Relaxed surfaces of ErNi4As2 (P42/mnm)

Miller indices refer to the conventional cell with roughly a = 7.2 Å, c = 3.8 Å. A slab's termination, or an adsorbate's site, needn't be the most stable one. Unless it was free, the lattice is the bulk crystal's, which may come from another functional.

A (211) slab (12 As, 6 Er and 24 Ni atoms), relaxed in RPBE:
42
Lattice="8.2251 0 0 -3.5165 9.9334 0 0 0 21.8738" pbc="T T F"
As 4.162 1.878 7.677
As -0.018 1.544 7.875
Ni 1.769 9.739 7.856
Ni 3.138 7.328 8.25
Ni 1.997 2.736 8.372
Er 4.574 4.618 8.523
Er -1.164 9.701 8.534
Ni 1.55 5.365 8.636
As 0.91 7.657 8.554
Ni -0.323 3.745 8.71
Ni -0.903 6.216 8.888
As 5.316 7.431 8.939
Ni 6.142 1.81 9.13
Ni 4.031 9.557 9.161
Ni 3.753 2.008 10.124
Ni 1.53 9.581 10.274
As 2.389 4.012 10.357
As 6.461 3.749 10.532
Er 0.596 1.901 10.937
Ni 0.248 5.102 10.859
Er 2.95 6.868 10.937
Ni -0.063 7.648 10.87
Ni 5.964 6.088 11.004
Ni -2.572 8.634 11.014
As 2.957 0.053 11.342
As 3.512 9.724 11.517
Ni 4.371 4.155 11.6
Ni 5.664 1.795 11.75
Ni 3.275 1.993 12.744
Ni 1.869 4.179 12.713
As 0.585 6.305 12.935
Ni -1.422 7.52 12.986
Ni 1.515 0.058 13.164
Ni 4.351 8.371 13.238
Er -1.16 4.035 13.34
As 4.99 6.079 13.319
Er 1.326 9.119 13.351
Ni 7.42 1.067 13.501
Ni 2.762 6.408 13.623
As 1.211 2.259 13.999
Ni 4.131 3.997 14.018
As 5.256 1.925 14.197

A (211) slab with H added as an adsorbate (12 As, 6 Er, 1 H and 24 Ni atoms), relaxed in RPBE with the first 23 atoms held:
43
Lattice="8.2251 0 0 -3.5165 9.9334 0 0 0 21.8738" pbc="T T F"
As 4.162 1.878 6.427
As -0.018 1.544 6.625
Ni 1.769 9.739 6.606
Ni 3.138 7.328 7
Ni 1.997 2.736 7.122
Er 4.574 4.618 7.273
As 0.91 7.657 7.304
Er -1.164 9.701 7.284
Ni 1.55 5.365 7.386
Ni -0.323 3.745 7.46
Ni -0.903 6.216 7.638
As 5.316 7.431 7.689
Ni 6.142 1.81 7.88
Ni 4.031 9.557 7.911
Ni 3.753 2.008 8.874
Ni 1.53 9.581 9.024
As 2.389 4.012 9.107
As 6.461 3.749 9.282
Ni 0.248 5.102 9.609
Ni -0.063 7.648 9.62
Er 0.596 1.901 9.687
Er 2.95 6.868 9.687
Ni 5.964 6.088 9.754
Ni -2.608 8.621 9.8
As 2.943 0.051 10.079
Ni 4.376 4.152 10.347
As 3.516 9.722 10.278
Ni 5.665 1.791 10.496
Ni 3.272 1.994 11.48
Ni 1.897 4.23 11.47
As 0.584 6.31 11.683
Ni -1.435 7.509 11.738
Ni 1.513 0.062 11.913
As 4.987 6.04 12.021
Er -1.137 4.022 12.094
Ni 4.348 8.375 12.069
Er 1.294 9.141 12.093
Ni 7.427 1.094 12.253
Ni 2.761 6.442 12.45
As 1.226 2.278 12.738
Ni 4.119 3.994 12.775
As 5.251 1.931 12.94
H 3.053 7.972 13.031

A (211) slab with H added as an adsorbate (12 As, 6 Er, 1 H and 24 Ni atoms), relaxed in RPBE with the first 23 atoms held:
43
Lattice="8.2251 0 0 -3.5165 9.9334 0 0 0 21.8738" pbc="T T F"
As 4.162 1.878 6.427
As -0.018 1.544 6.625
Ni 1.769 9.739 6.606
Ni 3.138 7.328 7
Ni 1.997 2.736 7.122
Er 4.574 4.618 7.273
As 0.91 7.657 7.304
Er -1.164 9.701 7.284
Ni 1.55 5.365 7.386
Ni -0.323 3.745 7.46
Ni -0.903 6.216 7.638
As 5.316 7.431 7.689
Ni 6.142 1.81 7.88
Ni 4.031 9.557 7.911
Ni 3.753 2.008 8.874
Ni 1.53 9.581 9.024
As 2.389 4.012 9.107
As 6.461 3.749 9.282
Ni 0.248 5.102 9.609
Ni -0.063 7.648 9.62
Er 0.596 1.901 9.687
Er 2.95 6.868 9.687
Ni 5.964 6.088 9.754
Ni -2.56 8.634 9.751
As 2.957 0.05 10.095
Ni 4.371 4.137 10.347
As 3.525 9.703 10.288
Ni 5.665 1.783 10.493
Ni 3.27 1.995 11.478
Ni 1.87 4.204 11.45
As 0.57 6.313 11.676
Ni -1.44 7.51 11.8
Ni 1.558 0.09 11.986
As 4.951 6.027 12.012
Ni 4.386 8.374 12.045
Er -1.164 4.039 12.093
Er 1.324 9.119 12.105
Ni 7.425 1.104 12.246
Ni 2.749 6.44 12.367
As 1.218 2.302 12.744
Ni 4.101 3.974 12.775
H -2.255 8.6 12.811
As 5.255 1.924 12.941

A (211) slab with H added as an adsorbate (12 As, 6 Er, 1 H and 24 Ni atoms), relaxed in RPBE with the first 23 atoms held:
43
Lattice="8.2251 0 0 -3.5165 9.9334 0 0 0 21.8738" pbc="T T F"
As 4.162 1.878 6.427
As -0.018 1.544 6.625
Ni 1.769 9.739 6.606
Ni 3.138 7.328 7
Ni 1.997 2.736 7.122
Er 4.574 4.618 7.273
As 0.91 7.657 7.304
Er -1.164 9.701 7.284
Ni 1.55 5.365 7.386
Ni -0.323 3.745 7.46
Ni -0.903 6.216 7.638
As 5.316 7.431 7.689
Ni 6.142 1.81 7.88
Ni 4.031 9.557 7.911
Ni 3.753 2.008 8.874
Ni 1.53 9.581 9.024
As 2.389 4.012 9.107
As 6.461 3.749 9.282
Ni 0.248 5.102 9.609
Ni -0.063 7.648 9.62
Er 0.596 1.901 9.687
Er 2.95 6.868 9.687
Ni 5.964 6.088 9.754
Ni -2.575 8.639 9.768
As 2.946 0.044 10.113
As 3.511 9.722 10.26
Ni 4.374 4.149 10.35
Ni 5.692 1.792 10.525
Ni 1.887 4.217 11.438
Ni 3.271 1.981 11.5
As 0.58 6.307 11.683
Ni -1.419 7.512 11.726
Ni 1.53 0.072 11.986
Ni 4.344 8.374 12.037
Er -1.167 4.045 12.097
As 4.982 6.08 12.061
Er 1.338 9.122 12.11
Ni 7.414 1.034 12.327
Ni 2.758 6.424 12.365
As 1.225 2.344 12.719
Ni 4.12 4.002 12.77
As 5.251 1.935 12.959
H -3.384 9.676 12.976

A (211) slab with H added as an adsorbate (12 As, 6 Er, 1 H and 24 Ni atoms), relaxed in RPBE with the first 23 atoms held:
43
Lattice="8.2251 0 0 -3.5165 9.9334 0 0 0 21.8738" pbc="T T F"
As 4.162 1.878 6.427
As -0.018 1.544 6.625
Ni 1.769 9.739 6.606
Ni 3.138 7.328 7
Ni 1.997 2.736 7.122
Er 4.574 4.618 7.273
As 0.91 7.657 7.304
Er -1.164 9.701 7.284
Ni 1.55 5.365 7.386
Ni -0.323 3.745 7.46
Ni -0.903 6.216 7.638
As 5.316 7.431 7.689
Ni 6.142 1.81 7.88
Ni 4.031 9.557 7.911
Ni 3.753 2.008 8.874
Ni 1.53 9.581 9.024
As 2.389 4.012 9.107
As 6.461 3.749 9.282
Ni 0.248 5.102 9.609
Ni -0.063 7.648 9.62
Er 0.596 1.901 9.687
Er 2.95 6.868 9.687
Ni 5.964 6.088 9.754
Ni -2.565 8.64 9.765
As 2.966 0.069 10.095
As 3.511 9.719 10.261
Ni 4.363 4.158 10.396
Ni 5.677 1.789 10.49
Ni 3.306 2.019 11.528
Ni 1.897 4.18 11.477
As 0.561 6.256 11.704
Ni -1.432 7.494 11.733
Ni 1.545 0.05 11.921
As 4.93 6.093 11.97
Ni 4.365 8.393 11.989
Er 1.315 9.028 12.086
Er -1.178 4.01 12.156
Ni 7.439 1.044 12.254
Ni 2.735 6.468 12.369
As 1.219 2.252 12.737
As 5.26 1.771 12.918
Ni 4.429 3.948 12.912
H 5.485 4.283 13.959
